Relaxed structures: amorphous Si53Al35P12 oxide

A learned potential made each cell by melting and quenching, and DFT then relaxed it at 0 K.

A cell of the glass, with its volume free (Al12O64P4Si18), relaxed in r2SCAN+rVV10:
98
Lattice="10.9797 0 0 0 10.9797 0 0 0 10.9797" pbc="T T T"
O 8.253 0.241 0.06
Al 2.392 0.665 0.169
Al 6.086 3.988 0.44
O 4.161 8.291 0.482
Al 0.236 5.261 0.614
O 0.013 7.059 0.687
Al 3.647 4.999 0.784
O 3.948 0.526 0.961
O 5.412 5.559 1.003
O 1.805 4.815 1.44
O 9.698 4.843 1.357
O 10.226 0.258 1.461
P 8.717 0.597 1.476
Si 7.696 7.631 1.48
O 8.537 2.113 1.731
O 6.361 8.506 1.783
O 1.738 0.305 1.943
O 9.015 8.445 1.899
Si 4.762 8.392 1.984
O 6.494 3.685 2.181
Al 10.584 7.797 2.336
Si 3.403 0.1 2.398
O 7.573 6.245 2.463
O 7.948 10.824 2.539
O 3.79 4.682 2.633
Si 9.096 5.431 2.733
O 3.882 9.561 2.709
Si 0.288 10.76 2.672
Al 5.637 5.447 2.814
O 0.524 9.186 2.763
Si 7.76 2.968 2.969
P 2.229 4.824 3.007
O 4.564 7.184 3.102
O 2.012 6.307 3.414
O 10.124 6.473 3.376
O 3.551 1.071 3.647
O 8.653 4.149 3.604
O 1.626 3.78 3.811
O 10.69 0.531 3.95
Al 7.307 0.253 4.141
O 7.406 1.964 4.12
Al 3.161 7.231 4.37
O 5.685 10.845 4.495
O 5.88 5.206 4.575
Si 4.462 0.823 4.973
O 2.455 8.526 5.286
Al 10.061 0.083 5.528
O 3.733 6.039 5.536
O 8.255 10.62 5.524
O 4.906 2.276 5.571
O 10.963 9.63 5.803
P 5.113 5.492 5.866
O 3.626 0.045 6.114
Si 1.283 8.914 6.316
O 5.847 6.703 6.573
O 9.385 6.308 6.712
O 10.002 1.249 6.78
O 5.074 4.352 6.846
Al 7.315 10.611 7.05
Si 5.507 2.584 7.071
O 0.85 7.551 7.071
O 6.01 0.802 7.23
O 5.867 9.322 7.211
Al 4.663 10.672 7.421
O 7.022 2.984 7.492
O 0.641 5.066 7.541
Si 10.832 6.421 7.476
O 1.715 9.839 7.673
Si 5.998 7.791 7.78
Si 8.512 6.471 8.086
O 7.57 7.755 8.139
Si 10.308 1.901 8.194
O 0.776 2.593 8.2
O 4.555 2.34 8.412
O 8.159 10.501 8.508
O 7.719 5.212 8.586
O 9.278 3.076 8.654
Si 1.147 4.074 8.716
Si 7.77 3.592 8.773
O 2.764 4.163 8.772
O 3.824 10.327 8.901
O 9.944 6.782 8.954
O 5.029 7.48 9.023
P 2.424 9.716 9.014
O 2.572 8.217 9.321
O 10.274 0.804 9.402
Si 3.577 2.985 9.512
Si 9.175 10.647 9.719
O 0.467 4.532 10.081
Si 3.813 7.461 10.116
O 9.9 9.303 10.133
O 2.483 2.035 10.182
O 7.101 3.359 10.214
O 1.708 10.361 10.175
O 3.176 6.091 10.533
Al 9.705 7.677 10.578
O 4.392 3.6 10.84
O 8.039 7.19 10.941
